Relaxed crystal structures

Na3AuSe2 (R-3c), relaxed in r2SCAN+rVV10:
{"group": "R-3c", "cell": {"a": 7.805, "c": 17.214}, "sites": [["Na", "18e", 0.2919, 0, 0.25], ["Au", "6b", 0, 0, 0], ["Se", "12c", 0, 0, 0.1408]]}

K3NaSe2 (Ibam), relaxed in r2SCAN+rVV10:
{"group": "Ibam", "cell": {"a": 7.306, "b": 15.67, "c": 6.704}, "sites": [["K", "4a", 0, 0, 0.25], ["K", "8j", 0.2092, 0.318, 0], ["Na", "4b", 0.5, 0, 0.25], ["Se", "8j", 0.2215, 0.6145, 0]]}

K3NaSe2 (P21/m), relaxed in r2SCAN+rVV10:
{"group": "P2_1/m", "cell": {"a": 8.065, "b": 4.88, "c": 9.22, "beta": 87.69}, "sites": [["K", "2e", 0.0121, 0.25, 0.6975], ["K", "2e", 0.5251, 0.25, 0.8288], ["K", "2e", 0.6604, 0.25, 0.4228], ["Na", "2e", 0.1402, 0.25, 0.0695], ["Se", "2e", 0.2572, 0.25, 0.3702], ["Se", "2e", 0.7782, 0.25, 0.0911]]}
